Relaxed structures: In0.1875Ga0.8125As0.6875Sb0.3125/GaAs0.75Sb0.25 on InP(001)

Each layer is strained to the substrate's lattice, and an alloy is one quasirandom cell.

A superlattice of the two layers (As36Ga44In4Sb12), relaxed in r2SCAN:
96
Lattice="8.3226 0 0 0 8.3226 0 0 0 34.5735" pbc="T T T"
In 0.108 0.006 0.729
Ga 4.046 0.105 0.821
Ga 0.006 4.142 0.778
Ga 4.16 4.064 0.832
As 2.09 4.134 2.214
As 6.238 4.12 2.208
As 2.148 0.031 2.343
Sb 6.174 0.034 2.311
Ga 2.118 6.217 3.62
Ga 2.1 2.112 3.689
Ga 6.213 6.12 3.664
Ga 6.229 2.201 3.772
As 0.007 6.152 4.957
As 0.029 2.18 5.057
As 4.16 6.222 5.062
As 4.137 2.098 5.157
Ga 0.069 4.201 6.441
Ga 4.079 4.207 6.469
Ga 4.172 8.269 6.534
In 8.3 8.295 6.501
As 2.07 4.283 7.853
Sb 6.236 4.18 7.965
As 2.157 8.197 7.966
As 6.161 8.291 8.061
In 2.116 2.124 9.317
Ga 2.036 6.188 9.42
Ga 6.186 2.009 9.453
Ga 6.296 6.295 9.54
As 0.038 6.149 10.905
Sb 8.267 2.168 10.99
Sb 4.128 6.226 11.038
Sb 4.192 2.101 11.131
In 0.101 8.209 12.504
Ga 8.318 4.269 12.559
Ga 4.056 8.297 12.617
Ga 4.176 4.199 12.696
As 2.061 4.198 14.024
As 6.271 4.219 14.052
As 2.144 8.306 14.112
Sb 6.18 8.29 14.112
Ga 2.083 2.099 15.416
Ga 6.248 2.196 15.493
Ga 2.095 6.24 15.478
Ga 6.238 6.146 15.59
As 0.029 2.093 16.816
As 4.141 2.117 16.849
As 0.036 6.241 16.89
As 4.134 6.217 16.914
Ga 0.005 0.037 18.237
Ga 0.107 4.135 18.202
Ga 4.164 0.016 18.257
Ga 4.056 4.152 18.265
As 2.068 0.028 19.621
As 6.265 0.033 19.663
As 2.056 4.138 19.68
Sb 6.268 4.147 19.684
Ga 2.007 6.259 20.972
Ga 2.074 2.065 21.067
Ga 6.354 6.346 21.102
Ga 6.253 1.997 21.19
As 0.053 2.057 22.515
As 4.114 2.058 22.51
As 0.069 6.267 22.498
Sb 4.13 6.26 22.499
Ga 0.113 0.001 23.909
Ga 0.099 4.159 23.881
Ga 4.048 0.088 23.979
Ga 4.065 4.068 23.954
As 2.063 0.013 25.404
Sb 6.257 0.012 25.399
As 2.066 4.145 25.4
Sb 6.257 4.145 25.403
Ga 2.062 2.061 26.8
Ga 2.078 6.258 26.784
Ga 6.261 2.073 26.977
Ga 6.242 6.245 26.956
As 4.113 2.055 28.243
As 4.112 6.265 28.245
As 0.051 2.062 28.258
As 0.046 6.258 28.256
Ga 0.101 4.147 29.579
Ga 4.052 4.161 29.561
Ga 0.033 0.013 29.67
Ga 4.129 8.321 29.685
As 2.084 4.145 31.018
Sb 6.23 4.153 31.016
As 2.065 0.006 31.096
As 6.259 0.016 31.055
Ga 2.02 6.201 32.396
Ga 6.225 2.013 32.542
Ga 2.09 2.112 32.464
Ga 6.319 6.321 32.478
As 0.024 2.172 33.843
As 4.128 2.077 33.921
As 0.033 6.142 33.855
Sb 4.14 6.252 33.941
